Relaxed surfaces of Ca2RhZn (P21/m)

Miller indices refer to the conventional cell with roughly a = 5.9 Å, b = 4.2 Å, c = 8.2 Å, beta = 110.4°. A slab's termination, or an adsorbate's site, needn't be the most stable one. Unless it was free, the lattice is the bulk crystal's, which may come from another functional.

A (10-1) slab (8 Ca, 4 Rh and 4 Zn atoms), relaxed in RPBE:
16
Lattice="4.2729 0 0 0 8.5438 0 0 0 23.8455" pbc="T T F"
Ca 3.205 2.957 7.594
Ca 3.205 7.665 7.605
Zn 1.068 5.327 8.178
Rh 1.068 1.039 8.665
Rh 3.205 5.32 9.534
Zn 3.205 1.026 10.009
Ca 1.068 3.347 10.592
Ca 1.068 7.268 10.682
Ca 3.205 5.423 13.163
Ca 3.205 0.8 13.254
Zn 1.068 3.121 13.836
Rh 1.068 7.371 14.311
Rh 3.205 3.107 15.18
Zn 3.205 7.364 15.668
Ca 1.068 5.025 16.24
Ca 1.068 1.19 16.251

A (10-1) slab with O added as an adsorbate (16 Ca, 1 O, 8 Rh and 8 Zn atoms), relaxed in RPBE with the first 16 atoms held:
33
Lattice="-8.5457 0 0 -4.2729 -8.5438 0 0 0 23.8455" pbc="T T F"
Ca -9.614 -5.587 6.344
Ca -5.341 -5.587 6.344
Ca -5.341 -0.878 6.355
Ca -1.068 -0.878 6.355
Zn -7.478 -3.217 6.928
Zn -3.205 -3.217 6.928
Rh -11.75 -7.504 7.415
Rh -7.478 -7.504 7.415
Rh -9.614 -3.224 8.284
Rh -5.341 -3.224 8.284
Zn -9.614 -7.518 8.759
Zn -5.341 -7.518 8.759
Ca -7.478 -5.197 9.342
Ca -3.205 -5.197 9.342
Ca -7.478 -1.276 9.432
Ca -3.205 -1.276 9.432
Ca -5.341 -3.168 11.839
Ca -5.341 -7.716 11.942
Ca -9.614 -3.142 11.915
Ca -9.614 -7.701 12.041
Zn -7.523 -5.459 12.608
Zn -3.159 -5.459 12.608
Rh -7.432 -1.227 12.882
Rh -3.25 -1.227 12.882
Rh -5.341 -5.289 13.788
Rh -9.614 -5.398 13.978
Zn -5.341 -1.152 14.339
Zn -1.068 -1.161 14.286
Ca -7.46 -3.486 14.914
Ca -3.222 -3.486 14.914
Ca -12.016 -7.456 15.169
Ca -7.212 -7.456 15.169
O -5.341 -8.391 15.75

A (10-1) slab with O added as an adsorbate (16 Ca, 1 O, 8 Rh and 8 Zn atoms), relaxed in RPBE with the first 16 atoms held:
33
Lattice="-8.5457 0 0 -4.2729 -8.5438 0 0 0 23.8455" pbc="T T F"
Ca -9.614 -5.587 6.344
Ca -5.341 -5.587 6.344
Ca -5.341 -0.878 6.355
Ca -1.068 -0.878 6.355
Zn -7.478 -3.217 6.928
Zn -3.205 -3.217 6.928
Rh -11.75 -7.504 7.415
Rh -7.478 -7.504 7.415
Rh -9.614 -3.224 8.284
Rh -5.341 -3.224 8.284
Zn -9.614 -7.518 8.759
Zn -5.341 -7.518 8.759
Ca -7.478 -5.197 9.342
Ca -3.205 -5.197 9.342
Ca -7.478 -1.276 9.432
Ca -3.205 -1.276 9.432
Ca -9.614 -3.163 11.874
Ca -5.341 -3.081 11.854
Ca -9.614 -7.75 12.048
Ca -5.341 -7.77 11.988
Zn -7.478 -5.472 12.57
Zn -3.204 -5.472 12.57
Rh -7.468 -1.203 13.031
Rh -3.214 -1.203 13.031
Rh -5.341 -5.471 13.868
Rh -9.614 -5.432 13.893
Zn -1.068 -1.286 14.342
Zn -5.341 -1.176 14.418
Ca -7.477 -3.541 14.9
Ca -3.205 -3.541 14.9
Ca -11.899 -7.396 15.192
Ca -7.329 -7.396 15.192
O -5.341 -6.605 15.635

A (10-1) slab with O added as an adsorbate (16 Ca, 1 O, 8 Rh and 8 Zn atoms), relaxed in RPBE with the first 16 atoms held:
33
Lattice="-8.5457 0 0 -4.2729 -8.5438 0 0 0 23.8455" pbc="T T F"
Ca -9.614 -5.587 6.344
Ca -5.341 -5.587 6.344
Ca -5.341 -0.878 6.355
Ca -1.068 -0.878 6.355
Zn -7.478 -3.217 6.928
Zn -3.205 -3.217 6.928
Rh -11.75 -7.504 7.415
Rh -7.478 -7.504 7.415
Rh -9.614 -3.224 8.284
Rh -5.341 -3.224 8.284
Zn -9.614 -7.518 8.759
Zn -5.341 -7.518 8.759
Ca -7.478 -5.197 9.342
Ca -3.205 -5.197 9.342
Ca -7.478 -1.276 9.432
Ca -3.205 -1.276 9.432
Ca -9.614 -3.094 11.793
Ca -5.341 -3.137 11.855
Ca -5.341 -7.728 11.988
Ca -9.614 -7.729 12.175
Zn -7.484 -5.35 12.571
Zn -3.199 -5.35 12.571
Rh -7.516 -1.279 12.926
Rh -3.166 -1.279 12.926
Rh -5.341 -5.446 13.884
Rh -9.614 -5.215 13.946
Zn -5.341 -1.254 14.324
Zn -1.068 -1.26 14.345
O -9.614 -7.334 14.521
Ca -11.745 -7.446 14.982
Ca -7.483 -7.446 14.982
Ca -7.442 -3.487 14.979
Ca -3.241 -3.487 14.979

A (10-1) slab with CO added as an adsorbate (1 C, 16 Ca, 1 O, 8 Rh and 8 Zn atoms), relaxed in RPBE with the first 16 atoms held:
34
Lattice="-8.5457 0 0 -4.2729 -8.5438 0 0 0 23.8455" pbc="T T F"
Ca -9.614 -5.587 6.344
Ca -5.341 -5.587 6.344
Ca -5.341 -0.878 6.355
Ca -1.068 -0.878 6.355
Zn -7.478 -3.217 6.928
Zn -3.205 -3.217 6.928
Rh -11.75 -7.504 7.415
Rh -7.478 -7.504 7.415
Rh -9.614 -3.224 8.284
Rh -5.341 -3.224 8.284
Zn -9.614 -7.518 8.759
Zn -5.341 -7.518 8.759
Ca -7.478 -5.197 9.342
Ca -3.205 -5.197 9.342
Ca -7.478 -1.276 9.432
Ca -3.205 -1.276 9.432
Ca -9.613 -3.137 11.882
Ca -5.34 -3.104 11.876
Ca -5.34 -7.762 11.982
Ca -9.613 -7.731 11.973
Zn -3.253 -5.421 12.648
Zn -7.425 -5.421 12.65
Rh -7.477 -1.178 13.045
Rh -3.202 -1.177 13.045
Rh -9.613 -5.435 13.898
Rh -5.339 -5.434 14.311
Zn -5.34 -1.213 14.387
Zn -1.067 -1.147 14.394
Ca -11.663 -7.401 15.019
Ca -7.562 -7.401 15.02
Ca -7.56 -3.472 15.012
Ca -3.12 -3.472 15.011
C -5.36 -5.415 16.153
O -5.376 -5.413 17.353

A (10-1) slab (16 Ca, 8 Rh and 8 Zn atoms), relaxed in RPBE with the first 16 atoms held:
32
Lattice="-8.5457 0 0 -4.2729 -8.5438 0 0 0 23.8455" pbc="T T F"
Ca -9.614 -5.587 6.344
Ca -5.341 -5.587 6.344
Ca -5.341 -0.878 6.355
Ca -1.068 -0.878 6.355
Zn -7.478 -3.217 6.928
Zn -3.205 -3.217 6.928
Rh -11.75 -7.504 7.415
Rh -7.478 -7.504 7.415
Rh -9.614 -3.224 8.284
Rh -5.341 -3.224 8.284
Zn -9.614 -7.518 8.759
Zn -5.341 -7.518 8.759
Ca -7.478 -5.197 9.342
Ca -3.205 -5.197 9.342
Ca -7.478 -1.276 9.432
Ca -3.205 -1.276 9.432
Ca -9.614 -3.133 11.926
Ca -5.34 -3.136 11.924
Ca -9.613 -7.75 12.014
Ca -5.34 -7.747 12.013
Zn -7.481 -5.434 12.61
Zn -3.199 -5.435 12.611
Rh -7.476 -1.186 13.072
Rh -3.204 -1.185 13.072
Rh -5.34 -5.443 13.949
Rh -9.613 -5.444 13.968
Zn -5.34 -1.192 14.428
Zn -1.067 -1.185 14.427
Ca -11.745 -7.363 15.025
Ca -7.481 -7.362 15.025
Ca -7.481 -3.532 15.011
Ca -3.2 -3.532 15.011

A (10-1) slab with Ca4Zn2 beyond the crystal's formula (16 Ca, 6 Rh and 8 Zn atoms), relaxed in r2SCAN:
30
Lattice="8.381 0 0 0 8.3497 0 0 0 23.6672" pbc="T T F"
Ca 3.033 1.183 7.547
Ca 7.398 1.176 7.562
Ca 3.03 5.092 7.563
Ca 7.407 5.101 7.586
Zn 5.22 7.307 8.197
Zn 5.228 3.14 8.35
Rh 1.029 3.134 8.55
Rh 5.223 0.998 9.577
Rh 5.214 5.272 9.591
Zn 1.001 1.071 9.881
Zn 1.016 5.186 9.899
Ca 3.239 3.116 10.597
Ca 3.228 7.326 10.588
Ca 7.173 3.122 10.681
Ca 7.173 7.316 10.679
Ca 5.29 1.034 12.988
Ca 5.289 5.227 12.986
Ca 0.853 1.024 13.079
Ca 0.843 5.233 13.07
Zn 3.065 3.164 13.768
Zn 3.081 7.279 13.786
Rh 7.248 3.077 14.076
Rh 7.239 7.351 14.09
Rh 3.052 5.216 15.117
Zn 7.235 5.21 15.317
Zn 7.242 1.043 15.47
Ca 5.055 3.249 16.081
Ca 1.052 3.258 16.104
Ca 1.048 7.167 16.12
Ca 5.064 7.174 16.105

A (10-1) slab (8 Ca, 4 Rh and 4 Zn atoms), relaxed in r2SCAN:
16
Lattice="4.1748 0 0 0 8.381 0 0 0 23.6672" pbc="T T F"
Ca 3.131 2.921 7.575
Ca 3.131 7.499 7.584
Zn 1.044 5.225 8.217
Rh 1.044 1.019 8.645
Rh 3.131 5.222 9.53
Zn 3.131 1.007 9.936
Ca 1.044 3.269 10.553
Ca 1.044 7.149 10.636
Ca 3.131 5.313 13.031
Ca 3.131 0.813 13.114
Zn 1.044 3.075 13.732
Rh 1.044 7.24 14.137
Rh 3.131 3.062 15.022
Zn 3.131 7.237 15.45
Ca 1.044 1.161 16.092
Ca 1.044 4.963 16.083

A (10-1) slab with Ca2 beyond the crystal's formula (18 Ca, 8 Rh and 8 Zn atoms), relaxed in r2SCAN:
34
Lattice="4.1748 0 0 0 16.762 0 0 0 28.2536" pbc="T T F"
Ca 1.044 0.984 7.673
Ca 3.131 3.117 9.833
Ca 3.131 7.53 9.908
Ca 3.131 11.288 9.916
Ca 3.131 15.662 9.882
Rh 1.044 1.014 10.505
Zn 1.044 5.336 10.59
Zn 1.044 13.493 10.633
Rh 1.044 9.404 10.976
Rh 3.131 5.246 11.905
Zn 3.131 0.998 11.965
Rh 3.131 13.547 11.959
Zn 3.131 9.4 12.287
Ca 1.044 3.2 12.779
Ca 1.044 15.567 12.926
Ca 1.044 7.199 13.006
Ca 1.044 11.597 12.963
Ca 3.131 5.263 15.248
Ca 3.131 0.865 15.29
Ca 3.131 13.657 15.328
Ca 3.131 9.263 15.474
Zn 1.044 3.062 15.966
Rh 1.044 7.216 16.349
Zn 1.044 11.464 16.288
Rh 1.044 15.678 16.295
Rh 3.131 3.059 17.277
Zn 3.131 15.731 17.621
Zn 3.131 7.127 17.663
Rh 3.131 11.448 17.749
Ca 1.044 1.174 18.337
Ca 1.044 4.933 18.346
Ca 1.044 9.345 18.421
Ca 1.044 13.562 18.372
Ca 3.131 11.478 20.581

A (10-1) slab with Ca4 beyond the crystal's formula (24 Ca, 10 Rh and 10 Zn atoms), relaxed in r2SCAN:
44
Lattice="4.1748 0 0 0 16.762 0 0 0 29.1373" pbc="T T F"
Ca 3.131 11.707 7.373
Ca 3.131 3.053 7.609
Ca 3.131 15.962 7.589
Ca 3.131 7.663 7.86
Zn 1.044 5.402 8.307
Zn 1.044 13.714 8.257
Rh 1.044 1.101 8.646
Rh 3.131 5.386 9.621
Rh 3.131 13.531 9.564
Zn 3.131 1.082 9.933
Ca 1.044 11.565 10.463
Ca 1.044 3.318 10.574
Ca 1.044 15.581 10.671
Ca 1.044 7.138 10.869
Ca 3.131 5.238 13.043
Ca 3.131 13.618 12.964
Ca 3.131 0.87 13.079
Ca 3.131 9.312 13.1
Zn 1.044 3.065 13.837
Zn 1.044 11.495 13.819
Rh 1.044 7.276 13.933
Rh 1.044 15.611 13.956
Rh 3.131 3.036 15.204
Rh 3.131 11.463 15.181
Zn 3.131 7.247 15.3
Zn 3.131 15.579 15.319
Ca 1.044 1 16.037
Ca 1.044 5.074 16.095
Ca 1.044 9.443 16.058
Ca 1.044 13.457 16.173
Ca 3.131 3.175 18.269
Ca 3.131 11.494 18.467
Ca 3.131 6.994 18.563
Ca 3.131 15.509 18.674
Zn 1.044 9.231 19.205
Rh 1.044 4.926 19.516
Rh 1.044 13.544 19.573
Rh 3.131 9.212 20.491
Zn 3.131 4.911 20.831
Zn 3.131 13.361 20.881
Ca 1.044 2.649 21.277
Ca 1.044 7.26 21.528
Ca 1.044 11.112 21.549
Ca 1.044 15.367 21.765

A (10-1) slab with Ca2 beyond the crystal's formula (10 Ca, 4 Rh and 4 Zn atoms), relaxed in r2SCAN:
18
Lattice="4.1748 0 0 0 8.381 0 0 0 28.2536" pbc="T T F"
Ca 1.044 0.999 7.716
Ca 3.131 3.087 9.898
Ca 3.131 7.317 9.921
Rh 1.044 1.009 10.549
Zn 1.044 5.213 10.716
Zn 3.131 1.008 12.032
Rh 3.131 5.183 12.029
Ca 1.044 3.14 12.9
Ca 1.044 7.237 12.998
Ca 3.131 5.225 15.256
Ca 3.131 0.942 15.354
Zn 1.044 3.074 16.221
Rh 1.044 7.279 16.225
Zn 3.131 7.249 17.537
Rh 3.131 3.072 17.705
Ca 1.044 5.145 18.332
Ca 1.044 0.994 18.356
Ca 3.131 3.082 20.537

A (10-1) slab with Ca4 beyond the crystal's formula (12 Ca, 4 Rh and 4 Zn atoms), relaxed in r2SCAN:
20
Lattice="4.1748 0 0 0 8.381 0 0 0 29.1373" pbc="T T F"
Ca 3.131 3.797 7.306
Ca 3.131 8.038 8.073
Zn 1.044 5.732 8.332
Rh 3.131 5.45 9.635
Ca 1.044 3.291 10.375
Ca 1.044 7.147 10.969
Ca 3.131 5.195 13.031
Ca 3.131 0.932 13.079
Zn 1.044 3.07 13.817
Rh 1.044 7.272 13.953
Rh 3.131 3.041 15.185
Zn 3.131 7.243 15.321
Ca 1.044 0.999 16.059
Ca 1.044 5.118 16.107
Ca 3.131 3.166 18.168
Ca 3.131 7.022 18.763
Rh 1.044 4.862 19.503
Zn 3.131 4.581 20.805
Ca 1.044 2.274 21.065
Ca 1.044 6.516 21.832

A (10-1) slab with Ca4 beyond the crystal's formula (12 Ca, 4 Rh and 4 Zn atoms), relaxed in r2SCAN:
20
Lattice="4.1748 0 0 0 8.381 0 0 0 28.4549" pbc="T T F"
Ca 1.044 5.208 7.52
Ca 1.044 1.011 7.799
Ca 3.131 3.073 10.013
Ca 3.131 7.337 10.031
Rh 1.044 1.01 10.754
Zn 1.044 5.217 10.754
Rh 3.131 5.191 12.136
Zn 3.131 1.01 12.179
Ca 1.044 3.174 12.994
Ca 1.044 7.211 13.092
Ca 3.131 5.251 15.363
Ca 3.131 0.907 15.461
Zn 1.044 3.072 16.276
Rh 1.044 7.271 16.319
Rh 3.131 3.071 17.701
Zn 3.131 7.246 17.701
Ca 1.044 1.008 18.442
Ca 1.044 5.126 18.424
Ca 3.131 3.071 20.656
Ca 3.131 7.255 20.935

A (10-1) slab with Ca8Zn4 beyond the crystal's formula (24 Ca, 8 Rh and 12 Zn atoms), relaxed in r2SCAN:
44
Lattice="8.381 0 0 0 8.3497 0 0 0 29.1373" pbc="T T F"
Ca 2.998 5.056 7.439
Ca 3.043 1.17 7.53
Ca 7.39 5.065 7.467
Ca 7.341 1.158 7.563
Zn 5.201 7.245 8.247
Zn 5.206 3.162 8.372
Rh 0.996 3.152 8.516
Rh 5.176 0.992 9.563
Zn 0.985 1.075 9.826
Zn 1 5.225 9.826
Ca 3.135 3.065 10.585
Ca 3.148 7.383 10.582
Ca 7.222 3.071 10.709
Ca 7.2 7.373 10.717
Ca 5.23 1.041 12.988
Ca 0.883 1.022 13.088
Ca 0.884 5.244 13.052
Ca 5.243 5.224 13.126
Zn 3.047 3.135 13.816
Rh 7.243 3.139 13.918
Zn 3.111 7.305 13.852
Rh 7.229 7.297 13.926
Rh 3.083 1.053 15.211
Rh 3.07 5.211 15.219
Zn 7.201 1.045 15.285
Zn 7.265 5.215 15.321
Ca 5.07 3.126 16.011
Ca 1.049 7.328 16.05
Ca 1.048 3.106 16.085
Ca 5.083 7.309 16.149
Ca 3.112 0.977 18.42
Ca 3.09 5.278 18.428
Ca 7.164 0.967 18.555
Ca 7.178 5.285 18.552
Zn 0.932 3.125 19.311
Zn 0.946 7.275 19.311
Rh 5.136 7.358 19.574
Rh 0.936 5.198 20.621
Zn 5.106 5.188 20.766
Zn 5.112 1.105 20.89
Ca 2.971 7.191 21.574
Ca 7.27 7.18 21.607
Ca 2.923 3.285 21.67
Ca 7.315 3.293 21.698
